Relaxed structures from a DFT study of interstitial Si at the Si core of the basal 30° Shockley partial in SiC (P63mc)

They can include metastable forms and reference structures, such as a clean host or a free molecule. Learned potentials proposed many of the starting structures, and made any amorphous part.

The defect in the dipole's cell (C448Si449), relaxed in r2SCAN:
897
Lattice="19.1785 -20.1684 -0.681 18.2296 20.1684 0.7312 0 0 12.3107" pbc="T T T"
Si 11.868 0.264 0.047
Si 20.82 -2.201 0.133
C 15.395 -0.33 0.086
C 17.27 -17.957 0.194
Si 20.834 -17.334 0.198
C 20.897 -5.355 0.248
Si 19.107 -4.729 0.232
C 19.053 -2.834 0.159
C 24.425 -2.817 0.2
Si 15.492 -2.218 0.193
Si 26.207 -2.187 0.227
C 15.552 -15.432 0.284
C 20.885 -15.444 0.251
Si 19.113 -14.809 0.261
C 19.139 -12.914 0.292
C 24.499 -12.933 0.318
Si 15.585 -12.284 0.323
Si 20.924 -12.292 0.294
C 15.593 -10.4 0.325
C 20.931 -10.401 0.307
Si 17.37 -9.77 0.304
Si 22.713 -9.768 0.33
C 17.362 -7.878 0.287
C 22.705 -7.867 0.327
Si 15.583 -7.258 0.3
Si 20.919 -7.246 0.29
C 15.563 -5.373 0.273
Si 13.783 -4.754 0.312
Si 24.47 -4.716 0.294
C 13.742 -2.861 0.276
Si 10.249 -2.317 0.337
C 13.806 -12.897 0.36
C 10.256 -10.383 0.422
C 26.286 -10.416 0.393
Si 12.036 -9.768 0.373
C 12.033 -7.887 0.355
Si 10.252 -7.281 0.416
Si 26.275 -7.249 0.418
C 10.249 -5.41 0.421
C 26.264 -5.362 0.402
Si 28.07 -9.784 0.46
C 28.065 -7.877 0.49
Si 8.478 -4.782 0.495
C 8.486 -2.905 0.536
C 31.678 -5.366 0.608
Si 29.898 -4.729 0.565
C 29.952 -2.839 0.63
Si 8.666 0.247 0.593
C 3.218 -2.845 0.668
Si 4.997 -2.222 0.652
Si 31.753 -2.202 0.703
C 5.072 -0.328 0.75
Si 3.324 0.311 0.78
Si 35.426 0.32 0.845
C 31.903 -0.3 0.855
C 3.423 2.2 0.876
Si 7.049 2.784 0.94
Si 30.177 0.352 0.955
C 8.847 2.112 0.991
C 30.211 2.253 1.03
Si 33.742 2.848 0.964
C 7.089 4.68 0.999
Si 5.302 5.333 0.968
Si 7.11 7.851 1.046
Si 28.487 2.99 1.144
Si 10.698 5.292 1.125
Si 32.019 5.383 1.066
C 10.69 7.205 1.129
C 28.496 4.843 1.157
Si 26.711 5.428 1.229
C 26.708 7.305 1.224
Si 12.472 7.846 1.21
Si 28.488 7.913 1.165
C 12.465 9.745 1.222
Si 24.925 10.404 1.223
C 24.927 12.285 1.221
C 25.003 2.247 1.296
C 12.497 4.68 1.26
C 23.184 4.753 1.313
Si 16.077 5.347 1.327
Si 21.404 5.373 1.336
C 16.052 7.243 1.285
C 21.384 7.266 1.306
Si 17.827 7.875 1.303
Si 23.153 7.9 1.279
C 17.817 9.764 1.293
C 23.148 9.78 1.262
Si 14.249 10.383 1.265
Si 19.595 10.399 1.291
C 14.256 12.283 1.287
C 19.602 12.292 1.3
Si 12.475 12.909 1.256
Si 17.827 12.913 1.31
Si 23.157 12.911 1.269
C 17.852 14.803 1.343
C 23.172 14.793 1.301
Si 16.08 15.435 1.345
Si 21.408 15.431 1.339
Si 25.077 0.34 1.424
C 14.34 2.188 1.421
C 19.706 2.216 1.419
Si 12.524 2.783 1.354
Si 17.918 2.836 1.422
Si 23.226 2.863 1.358
C 17.865 4.725 1.355
C 16.132 17.331 1.407
Si 17.922 17.962 1.422
C 23.342 -0.301 1.516
Si 19.807 0.32 1.528
C 18.005 19.858 1.499
C 18.059 -0.322 1.571
Si 14.452 0.298 1.599
C 19.93 -17.961 1.723
Si 18.167 -17.329 1.742
C 16.394 -2.845 1.732
C 21.727 -2.825 1.7
Si 18.151 -2.21 1.686
Si 23.498 -2.188 1.694
C 12.662 -0.352 1.694
C 18.215 -15.44 1.794
Si 16.447 -14.803 1.823
Si 21.791 -14.818 1.8
C 21.816 -12.92 1.831
Si 18.252 -12.289 1.835
C 18.26 -10.401 1.842
Si 20.039 -9.769 1.842
C 14.695 -7.877 1.847
C 20.03 -7.873 1.83
Si 18.248 -7.252 1.819
C 18.226 -5.364 1.783
C 23.577 -5.344 1.835
Si 16.442 -4.738 1.794
Si 21.78 -4.722 1.783
C 27.206 -2.744 1.842
Si 12.828 -2.233 1.808
C 16.471 -12.91 1.853
Si 12.926 -12.265 1.909
Si 23.604 -12.301 1.855
C 12.929 -10.389 1.904
C 23.606 -10.406 1.876
Si 14.704 -9.766 1.866
Si 25.39 -9.777 1.927
C 25.38 -7.874 1.942
Si 12.914 -7.262 1.882
Si 23.595 -7.24 1.874
C 12.894 -5.376 1.867
Si 11.114 -4.755 1.943
Si 27.187 -4.681 1.924
Si 9.363 -9.767 1.97
C 9.361 -7.893 1.959
Si 7.588 -7.272 2.02
Si 28.963 -7.242 2.046
C 7.597 -5.397 2.045
C 11.067 -2.83 1.951
C 28.973 -5.339 2.068
Si 5.837 -4.748 2.106
Si 7.664 -2.259 2.118
Si 32.582 -4.729 2.169
C 5.875 -2.855 2.165
C 32.636 -2.831 2.239
Si 2.346 -2.209 2.219
Si 29.049 -2.173 2.151
C 7.825 -0.368 2.196
Si 34.433 -2.204 2.275
C 2.419 -0.315 2.297
Si 0.667 0.318 2.321
Si 6.024 0.286 2.279
Si 27.635 0.559 2.329
C 34.531 -0.308 2.375
Si 32.778 0.33 2.414
C 6.124 2.172 2.447
Si 4.342 2.817 2.432
C 29.273 -0.296 2.464
C 32.85 2.222 2.499
C 4.392 4.709 2.491
Si 9.78 2.724 2.621
Si 31.101 2.873 2.567
C 9.791 4.641 2.628
C 31.13 4.761 2.611
Si 8 5.304 2.563
C 8.007 7.214 2.59
C 27.623 2.381 2.696
Si 29.376 5.437 2.683
C 29.38 7.311 2.695
Si 9.792 7.841 2.658
C 9.787 9.744 2.688
Si 25.853 2.922 2.807
C 25.828 4.797 2.785
Si 13.395 5.325 2.801
Si 24.054 5.401 2.835
C 13.375 7.226 2.764
C 18.72 7.255 2.849
C 24.043 7.286 2.815
Si 15.154 7.862 2.812
Si 20.492 7.885 2.842
Si 25.817 7.911 2.769
C 15.144 9.755 2.81
C 20.485 9.771 2.828
C 25.814 9.784 2.754
Si 11.569 10.383 2.752
Si 16.925 10.392 2.83
Si 22.26 10.405 2.806
C 11.57 12.289 2.78
C 16.932 12.289 2.845
C 22.266 12.293 2.81
Si 15.153 12.911 2.835
Si 20.494 12.915 2.839
C 11.607 2.133 2.897
C 22.354 2.23 2.915
Si 15.239 2.822 2.948
Si 20.575 2.848 2.943
C 15.191 4.711 2.867
C 20.526 4.737 2.887
Si 18.744 5.361 2.886
C 15.179 14.804 2.869
C 20.515 14.802 2.872
Si 18.748 15.435 2.891
C 26.055 -0.251 2.975
Si 22.442 0.335 3.033
C 17.036 2.205 2.971
C 18.794 17.329 2.95
C 15.402 -0.334 3.13
C 20.696 -0.311 3.086
Si 17.148 0.31 3.085
C 19.049 -2.834 3.241
Si 20.813 -2.2 3.215
C 17.271 -17.957 3.273
Si 20.835 -17.334 3.274
C 20.886 -15.444 3.329
Si 19.113 -14.809 3.338
C 15.564 -5.374 3.347
C 20.894 -5.355 3.329
Si 19.104 -4.729 3.312
C 13.743 -2.866 3.333
C 24.448 -2.791 3.269
Si 15.492 -2.222 3.258
Si 26.237 -2.122 3.294
Si 11.791 0.254 3.295
C 15.555 -15.431 3.362
C 13.809 -12.894 3.437
C 19.14 -12.914 3.37
C 24.498 -12.93 3.396
Si 15.587 -12.283 3.399
Si 20.924 -12.292 3.372
C 15.593 -10.399 3.399
C 20.93 -10.401 3.385
Si 12.037 -9.766 3.449
Si 17.37 -9.77 3.381
Si 22.712 -9.768 3.409
C 12.033 -7.886 3.432
C 17.363 -7.878 3.363
C 22.702 -7.868 3.407
Si 15.584 -7.258 3.377
Si 20.917 -7.246 3.369
Si 13.784 -4.756 3.384
Si 24.478 -4.696 3.367
C 10.256 -10.378 3.5
C 26.287 -10.416 3.472
Si 28.069 -9.78 3.537
Si 10.252 -7.282 3.484
Si 26.281 -7.225 3.484
C 10.248 -5.412 3.491
C 26.279 -5.313 3.456
C 28.064 -7.869 3.566
Si 8.476 -4.788 3.584
Si 29.891 -4.709 3.638
C 8.473 -2.916 3.647
Si 10.228 -2.315 3.598
C 31.671 -5.356 3.684
C 3.219 -2.844 3.74
C 29.935 -2.809 3.703
Si 4.998 -2.221 3.721
Si 31.747 -2.192 3.782
C 5.081 -0.328 3.794
Si 3.328 0.311 3.837
Si 8.592 0.261 3.842
C 31.863 -0.294 3.938
Si 35.425 0.321 3.924
Si 30.108 0.356 4.006
C 3.426 2.2 3.951
Si 7.035 2.8 4.026
Si 33.743 2.849 4.04
Si 5.298 5.339 4.046
C 8.811 2.136 4.087
C 30.207 2.249 4.103
C 7.081 4.691 4.079
Si 32.023 5.385 4.141
Si 7.111 7.851 4.125
C 10.217 -0.507 4.16
Si 28.479 2.954 4.202
C 28.493 4.826 4.228
Si 10.7 5.292 4.199
C 10.691 7.205 4.205
Si 28.487 7.921 4.241
C 12.503 4.685 4.331
Si 26.714 5.428 4.304
C 26.71 7.306 4.3
Si 12.473 7.847 4.287
C 12.465 9.747 4.299
C 23.148 9.781 4.339
Si 14.248 10.385 4.343
Si 24.925 10.406 4.3
C 24.928 12.287 4.297
Si 12.471 12.916 4.333
Si 23.157 12.912 4.344
C 24.992 2.267 4.365
Si 12.537 2.793 4.426
Si 23.218 2.87 4.431
C 17.862 4.725 4.433
C 23.18 4.758 4.389
Si 16.075 5.346 4.405
Si 21.402 5.376 4.413
C 16.051 7.243 4.362
C 21.382 7.268 4.383
Si 17.826 7.875 4.381
Si 23.152 7.902 4.355
C 17.817 9.764 4.37
Si 19.595 10.399 4.369
C 14.253 12.287 4.364
C 19.602 12.293 4.378
Si 17.826 12.914 4.388
C 17.852 14.803 4.421
C 23.173 14.794 4.374
Si 16.081 15.435 4.423
Si 21.409 15.432 4.414
Si 25.103 0.372 4.468
C 14.357 2.19 4.493
C 19.699 2.216 4.498
Si 17.913 2.835 4.5
C 16.133 17.331 4.486
Si 17.922 17.962 4.5
C 23.356 -0.287 4.574
Si 19.789 0.32 4.606
C 18.004 19.858 4.581
C 18.036 -0.32 4.651
Si 14.537 0.297 4.661
C 19.933 -17.961 4.801
Si 18.168 -17.329 4.819
C 16.382 -2.842 4.812
C 21.734 -2.82 4.773
Si 18.142 -2.209 4.765
Si 23.506 -2.173 4.766
C 12.847 -0.367 4.751
C 18.215 -15.439 4.873
Si 16.447 -14.802 4.901
Si 21.788 -14.813 4.878
C 16.47 -12.909 4.932
C 21.816 -12.917 4.909
Si 18.252 -12.288 4.913
Si 23.605 -12.298 4.934
C 18.259 -10.401 4.92
Si 14.709 -9.771 4.944
Si 20.038 -9.769 4.92
C 14.706 -7.889 4.925
C 20.028 -7.873 4.909
Si 18.246 -7.252 4.898
Si 23.597 -7.234 4.947
C 12.928 -5.415 4.944
C 18.222 -5.363 4.862
C 23.582 -5.337 4.906
Si 16.437 -4.736 4.873
Si 21.784 -4.717 4.859
C 27.198 -2.734 4.912
Si 12.874 -2.26 4.881
Si 12.927 -12.261 4.985
C 12.93 -10.386 4.981
C 23.608 -10.402 4.954
Si 9.364 -9.762 5.049
Si 25.392 -9.768 5
C 9.364 -7.884 5.038
C 25.386 -7.857 5.011
Si 12.931 -7.282 4.96
Si 11.154 -4.835 5.018
Si 27.186 -4.665 5
C 11.167 -3.007 5.02
Si 7.587 -7.274 5.099
Si 28.963 -7.234 5.122
C 7.589 -5.402 5.125
C 28.971 -5.33 5.141
Si 5.827 -4.754 5.184
Si 32.58 -4.727 5.246
C 5.842 -2.869 5.244
Si 7.601 -2.251 5.2
Si 29.022 -2.156 5.233
C 32.634 -2.828 5.314
Si 2.354 -2.209 5.296
Si 34.431 -2.203 5.35
C 7.614 -0.358 5.297
C 2.438 -0.314 5.373
C 34.522 -0.306 5.448
Si 0.676 0.317 5.397
Si 5.928 0.302 5.37
C 29.166 -0.259 5.516
Si 32.768 0.333 5.478
C 6.099 2.186 5.527
Si 4.332 2.829 5.513
C 32.847 2.224 5.574
Si 31.099 2.878 5.629
C 4.386 4.717 5.569
Si 8.002 5.305 5.64
C 27.588 2.407 5.732
Si 9.799 2.737 5.689
C 9.796 4.648 5.705
C 31.129 4.765 5.683
Si 29.378 5.449 5.744
C 8.008 7.214 5.668
Si 9.793 7.841 5.736
C 13.374 7.224 5.842
C 29.381 7.319 5.766
Si 25.815 7.915 5.845
C 9.787 9.746 5.764
C 25.815 9.788 5.831
Si 11.569 10.386 5.829
C 10.244 -0.515 5.9
Si 25.828 2.949 5.867
C 15.189 4.711 5.948
C 25.82 4.815 5.861
Si 13.393 5.322 5.882
Si 24.047 5.41 5.911
C 18.72 7.256 5.926
C 24.04 7.293 5.892
Si 15.153 7.862 5.89
Si 20.491 7.887 5.92
C 15.143 9.755 5.887
C 20.485 9.773 5.905
Si 16.924 10.392 5.908
Si 22.261 10.407 5.883
C 11.568 12.293 5.857
C 16.931 12.289 5.922
C 22.267 12.295 5.887
Si 15.151 12.912 5.913
Si 20.494 12.916 5.917
C 15.177 14.805 5.946
C 20.517 14.803 5.949
C 25.946 -0.275 6.006
C 11.638 2.152 5.956
C 22.35 2.234 5.99
Si 15.235 2.821 6.029
Si 20.572 2.85 6.019
C 20.524 4.739 5.963
Si 18.743 5.362 5.963
Si 18.749 15.435 5.969
C 18.798 17.33 6.028
Si 22.437 0.337 6.094
Si 27.587 0.583 6.062
C 17.034 2.206 6.054
C 15.394 -0.33 6.242
C 20.693 -0.311 6.154
Si 11.868 0.264 6.202
Si 17.144 0.311 6.184
C 17.268 -17.956 6.349
C 19.051 -2.834 6.315
C 24.436 -2.797 6.347
Si 15.492 -2.218 6.349
Si 20.817 -2.199 6.29
Si 20.834 -17.333 6.354
C 15.551 -15.431 6.439
C 20.886 -15.444 6.407
Si 19.113 -14.809 6.417
C 19.14 -12.914 6.447
Si 20.925 -12.291 6.45
C 17.362 -7.878 6.443
Si 20.918 -7.245 6.445
C 15.562 -5.373 6.429
C 20.897 -5.354 6.404
Si 19.106 -4.729 6.388
Si 24.475 -4.697 6.446
C 13.742 -2.861 6.432
Si 26.211 -2.133 6.366
C 13.805 -12.895 6.515
C 24.5 -12.932 6.474
Si 15.585 -12.283 6.479
C 15.593 -10.4 6.48
C 20.931 -10.4 6.462
C 26.287 -10.412 6.547
Si 12.037 -9.767 6.529
Si 17.369 -9.77 6.459
Si 22.713 -9.766 6.486
C 12.033 -7.886 6.511
C 22.705 -7.864 6.482
Si 15.583 -7.258 6.455
C 26.279 -5.309 6.531
Si 13.782 -4.753 6.467
Si 10.249 -2.317 6.493
C 10.257 -10.381 6.578
Si 28.07 -9.777 6.613
C 28.065 -7.866 6.642
Si 10.252 -7.28 6.571
Si 26.282 -7.221 6.559
C 10.249 -5.41 6.576
Si 8.478 -4.782 6.651
Si 29.892 -4.706 6.709
C 8.486 -2.905 6.691
Si 8.666 0.247 6.748
C 31.671 -5.356 6.761
C 3.218 -2.845 6.824
C 29.936 -2.809 6.768
Si 4.997 -2.222 6.808
Si 31.742 -2.196 6.855
C 5.072 -0.328 6.906
Si 3.324 0.311 6.935
C 31.861 -0.292 7.006
Si 35.423 0.321 6.995
C 3.424 2.201 7.032
Si 30.128 0.374 7.057
C 8.847 2.112 7.146
Si 7.049 2.784 7.096
Si 33.74 2.85 7.115
Si 5.302 5.334 7.123
C 30.193 2.267 7.169
Si 28.479 3.032 7.241
C 7.089 4.681 7.155
Si 32.018 5.385 7.218
Si 7.111 7.853 7.201
C 28.495 4.871 7.291
Si 10.698 5.292 7.28
C 10.69 7.205 7.284
Si 28.487 7.916 7.32
C 24.983 2.274 7.431
C 12.497 4.68 7.415
Si 26.705 5.441 7.38
C 16.052 7.244 7.44
C 26.706 7.314 7.378
Si 12.472 7.848 7.365
Si 23.149 7.905 7.433
C 12.465 9.748 7.376
C 17.817 9.765 7.448
C 23.147 9.783 7.417
Si 14.248 10.386 7.42
Si 19.595 10.4 7.446
Si 24.924 10.405 7.379
C 14.253 12.287 7.442
C 24.927 12.285 7.376
Si 12.471 12.917 7.411
Si 23.157 12.911 7.424
Si 25.022 0.37 7.516
Si 12.524 2.783 7.51
Si 23.211 2.877 7.506
C 17.864 4.726 7.511
C 23.175 4.764 7.466
Si 16.076 5.348 7.482
Si 21.399 5.378 7.49
C 21.38 7.27 7.46
Si 17.827 7.876 7.459
C 19.602 12.293 7.455
Si 17.826 12.914 7.465
C 17.851 14.804 7.498
C 23.173 14.793 7.456
Si 16.079 15.436 7.499
Si 21.408 15.431 7.494
C 14.341 2.188 7.577
C 19.705 2.217 7.576
Si 17.917 2.837 7.579
C 16.131 17.332 7.561
Si 17.921 17.962 7.576
C 18.057 -0.322 7.728
C 23.311 -0.295 7.653
Si 19.803 0.321 7.684
C 18.003 19.858 7.653
Si 18.151 -2.21 7.842
C 12.663 -0.352 7.85
Si 14.452 0.298 7.755
C 19.929 -17.96 7.878
Si 18.166 -17.328 7.896
C 18.214 -15.439 7.95
C 18.226 -5.364 7.939
Si 16.442 -4.738 7.95
Si 21.785 -4.718 7.937
C 16.394 -2.845 7.888
C 21.734 -2.822 7.853
Si 23.51 -2.179 7.853
Si 16.446 -14.802 7.978
Si 21.791 -14.817 7.955
C 16.47 -12.911 8.009
C 21.817 -12.919 7.987
Si 18.251 -12.289 7.991
Si 23.605 -12.299 8.01
C 18.259 -10.401 7.997
C 23.608 -10.403 8.03
Si 14.703 -9.767 8.022
Si 20.039 -9.768 7.998
C 14.695 -7.877 8.003
C 20.03 -7.873 7.985
Si 12.913 -7.262 8.038
Si 18.248 -7.252 7.975
Si 23.598 -7.233 8.026
C 12.894 -5.376 8.023
C 23.583 -5.336 7.986
C 27.212 -2.743 7.975
Si 12.828 -2.233 7.963
Si 12.924 -12.267 8.065
C 12.928 -10.391 8.059
Si 9.363 -9.767 8.127
Si 25.392 -9.769 8.076
C 9.361 -7.893 8.115
C 25.385 -7.861 8.085
Si 11.114 -4.755 8.099
Si 27.19 -4.671 8.08
C 11.067 -2.83 8.107
Si 7.588 -7.272 8.176
Si 28.964 -7.237 8.199
C 7.597 -5.398 8.2
C 28.975 -5.334 8.217
Si 5.837 -4.748 8.261
Si 32.578 -4.729 8.323
C 5.875 -2.856 8.32
Si 7.664 -2.259 8.273
Si 29.031 -2.172 8.318
C 32.63 -2.828 8.389
Si 2.346 -2.209 8.374
Si 34.43 -2.204 8.426
C 7.825 -0.368 8.352
Si 6.024 0.286 8.434
Si 27.569 0.725 8.357
C 2.418 -0.314 8.451
C 34.524 -0.307 8.522
Si 0.667 0.318 8.474
C 29.229 -0.277 8.621
Si 32.774 0.333 8.552
C 6.124 2.172 8.602
C 32.841 2.223 8.649
Si 4.343 2.817 8.588
C 4.393 4.71 8.646
Si 31.093 2.88 8.708
Si 8 5.304 8.718
C 8.007 7.215 8.745
C 27.601 2.483 8.788
Si 9.78 2.724 8.777
C 9.791 4.641 8.783
C 31.123 4.762 8.763
Si 29.367 5.433 8.839
Si 9.792 7.842 8.812
C 9.787 9.746 8.841
Si 25.827 2.955 8.943
C 25.814 4.82 8.937
C 13.375 7.226 8.918
C 29.376 7.308 8.852
Si 25.814 7.913 8.926
C 25.813 9.785 8.91
Si 11.569 10.384 8.906
C 11.57 12.291 8.935
C 25.979 -0.232 9.013
C 15.191 4.711 9.022
C 20.526 4.738 9.043
Si 13.395 5.325 8.956
Si 18.744 5.361 9.042
Si 24.044 5.414 8.99
C 18.72 7.255 9.004
C 24.037 7.295 8.97
Si 15.154 7.863 8.967
Si 20.491 7.887 8.998
C 15.144 9.755 8.964
C 20.484 9.772 8.984
Si 16.925 10.392 8.985
Si 22.26 10.406 8.962
C 16.931 12.289 9
C 22.266 12.293 8.965
Si 15.152 12.911 8.99
Si 20.494 12.916 8.995
C 15.177 14.805 9.023
C 20.515 14.802 9.027
Si 18.747 15.435 9.046
C 11.606 2.134 9.052
C 17.038 2.205 9.128
C 22.358 2.235 9.072
Si 15.239 2.822 9.104
Si 20.576 2.849 9.1
C 18.793 17.329 9.105
C 20.697 -0.31 9.242
Si 17.149 0.31 9.242
Si 22.442 0.338 9.186
C 15.403 -0.334 9.286
C 17.267 -17.957 9.425
Si 20.835 -17.334 9.429
C 19.052 -2.833 9.395
C 24.465 -2.787 9.426
Si 15.492 -2.222 9.414
Si 20.818 -2.2 9.37
C 15.551 -15.432 9.516
C 20.886 -15.444 9.484
Si 19.113 -14.809 9.493
C 19.14 -12.914 9.525
Si 20.925 -12.292 9.527
C 20.931 -10.401 9.539
Si 17.369 -9.77 9.536
C 17.362 -7.878 9.519
Si 15.583 -7.259 9.532
Si 20.919 -7.246 9.523
C 15.564 -5.374 9.503
C 20.897 -5.355 9.482
Si 13.784 -4.756 9.54
Si 19.106 -4.729 9.467
Si 24.484 -4.692 9.525
C 13.743 -2.866 9.488
Si 26.302 -2.14 9.475
Si 11.791 0.254 9.451
C 13.806 -12.898 9.593
C 24.498 -12.929 9.551
Si 15.585 -12.284 9.555
C 15.592 -10.401 9.555
C 26.287 -10.414 9.624
Si 12.036 -9.768 9.605
Si 22.713 -9.768 9.563
C 12.033 -7.888 9.588
C 22.705 -7.868 9.558
Si 10.252 -7.282 9.639
Si 26.282 -7.231 9.635
C 10.248 -5.413 9.647
C 26.28 -5.329 9.608
C 10.255 -10.382 9.657
Si 28.07 -9.78 9.691
C 28.067 -7.871 9.719
Si 8.476 -4.788 9.74
C 31.673 -5.363 9.84
Si 29.891 -4.726 9.791
C 8.473 -2.916 9.802
Si 10.228 -2.315 9.753
C 3.219 -2.844 9.895
C 29.944 -2.831 9.851
Si 4.998 -2.222 9.876
Si 31.747 -2.205 9.937
C 5.081 -0.328 9.949
Si 3.328 0.311 9.992
Si 8.592 0.261 9.998
C 31.892 -0.302 10.088
Si 35.425 0.321 10.074
C 3.426 2.2 10.106
Si 27.907 -0.401 10.221
Si 30.203 0.408 10.18
C 8.811 2.136 10.243
Si 7.035 2.8 10.181
Si 33.739 2.849 10.193
C 7.081 4.691 10.234
Si 5.298 5.339 10.201
C 10.217 -0.507 10.316
C 30.205 2.262 10.26
Si 32.018 5.382 10.297
Si 7.11 7.852 10.278
Si 28.456 2.925 10.359
C 28.485 4.808 10.387
Si 10.699 5.292 10.354
C 10.691 7.205 10.359
Si 12.473 7.846 10.442
Si 28.486 7.916 10.399
C 25.011 2.272 10.521
C 12.503 4.685 10.486
C 23.181 4.759 10.545
Si 26.71 5.424 10.462
C 16.051 7.243 10.518
C 21.382 7.268 10.538
C 26.708 7.304 10.457
Si 17.827 7.875 10.537
Si 23.15 7.904 10.512
C 12.466 9.745 10.453
C 17.817 9.764 10.526
C 23.148 9.782 10.496
Si 14.249 10.384 10.498
Si 19.595 10.399 10.525
Si 24.925 10.406 10.457
C 14.254 12.284 10.519
C 19.602 12.293 10.533
C 24.928 12.286 10.453
Si 12.473 12.911 10.489
Si 17.826 12.913 10.543
Si 23.157 12.912 10.5
C 23.173 14.794 10.529
Si 25.109 0.377 10.61
C 14.357 2.19 10.649
Si 12.537 2.793 10.581
Si 23.228 2.87 10.588
C 17.864 4.724 10.589
Si 16.075 5.346 10.561
Si 21.403 5.375 10.569
C 17.851 14.804 10.576
Si 16.08 15.435 10.577
Si 21.408 15.432 10.569
C 16.131 17.332 10.638
C 23.364 -0.288 10.727
C 19.704 2.216 10.655
Si 17.915 2.835 10.657
Si 17.921 17.962 10.654
C 18.003 19.858 10.733
C 18.041 -0.32 10.808
Si 14.537 0.297 10.817
Si 19.797 0.32 10.764
C 21.739 -2.821 10.927
Si 18.145 -2.209 10.92
Si 23.517 -2.18 10.918
C 12.847 -0.367 10.906
C 19.932 -17.962 10.955
Si 18.167 -17.33 10.974
C 18.214 -15.44 11.027
Si 21.788 -14.814 11.034
C 18.223 -5.363 11.016
Si 16.438 -4.736 11.027
Si 21.787 -4.718 11.013
C 16.384 -2.842 10.967
Si 12.874 -2.26 11.037
Si 16.446 -14.803 11.056
C 16.47 -12.91 11.086
C 21.815 -12.918 11.065
Si 12.924 -12.268 11.142
Si 18.251 -12.289 11.068
Si 23.604 -12.3 11.089
C 12.928 -10.391 11.137
C 18.259 -10.401 11.075
C 23.607 -10.404 11.109
Si 14.707 -9.773 11.099
Si 20.038 -9.769 11.075
C 14.706 -7.891 11.08
C 20.029 -7.873 11.063
Si 12.93 -7.282 11.116
Si 18.247 -7.252 11.053
Si 23.598 -7.239 11.101
C 12.928 -5.416 11.1
C 23.583 -5.344 11.059
C 27.166 -2.89 11.143
Si 9.364 -9.764 11.204
Si 25.391 -9.773 11.155
C 9.364 -7.885 11.194
C 25.385 -7.866 11.165
Si 11.154 -4.835 11.173
Si 27.17 -4.747 11.19
C 11.168 -3.007 11.176
Si 7.587 -7.274 11.255
Si 28.968 -7.25 11.279
C 7.589 -5.402 11.28
C 28.978 -5.355 11.303
Si 5.827 -4.755 11.339
Si 32.581 -4.733 11.401
C 5.842 -2.869 11.4
Si 7.601 -2.251 11.355
Si 29.016 -2.246 11.39
C 32.637 -2.833 11.468
Si 2.353 -2.209 11.451
Si 34.434 -2.206 11.505
C 7.613 -0.358 11.452
C 2.437 -0.314 11.528
Si 5.927 0.302 11.526
C 34.534 -0.309 11.601
Si 0.675 0.316 11.552
Si 32.79 0.331 11.644
C 29.273 -0.314 11.745
C 6.099 2.186 11.683
C 32.847 2.222 11.729
Si 4.332 2.829 11.668
C 4.386 4.717 11.724
Si 9.799 2.737 11.844
Si 31.099 2.879 11.802
C 31.127 4.761 11.842
Si 8.002 5.305 11.795
C 8.007 7.214 11.823
C 27.604 2.408 11.94
C 9.796 4.648 11.86
Si 29.369 5.429 11.907
C 29.377 7.305 11.925
Si 9.793 7.84 11.89
C 9.787 9.743 11.919
Si 25.842 2.935 12.041
C 25.822 4.805 12.021
Si 13.393 5.322 12.037
C 13.374 7.224 11.997
C 24.041 7.289 12.047
Si 15.153 7.861 12.045
Si 25.816 7.911 12.002
C 15.144 9.754 12.042
C 25.815 9.785 11.987
Si 11.571 10.38 11.984
Si 22.261 10.406 12.04
C 11.573 12.284 12.013
C 22.267 12.295 12.043
C 10.243 -0.515 12.055
C 11.637 2.152 12.112
C 22.363 2.23 12.149
C 15.189 4.71 12.103
C 20.528 4.736 12.12
Si 18.746 5.36 12.119
Si 24.051 5.405 12.068
C 18.721 7.255 12.082
Si 20.493 7.885 12.076
C 20.485 9.772 12.061
Si 16.925 10.391 12.063
C 16.932 12.288 12.078
Si 15.153 12.91 12.068
Si 20.494 12.916 12.072
C 15.179 14.803 12.101
C 20.517 14.803 12.105
Si 18.749 15.435 12.124
C 25.954 -0.316 12.183
C 17.035 2.205 12.209
Si 15.235 2.821 12.184
Si 20.58 2.847 12.177
C 18.797 17.33 12.182
C 20.709 -0.311 12.315
Si 17.145 0.311 12.339
Si 22.46 0.334 12.257
Si 27.584 0.597 12.278
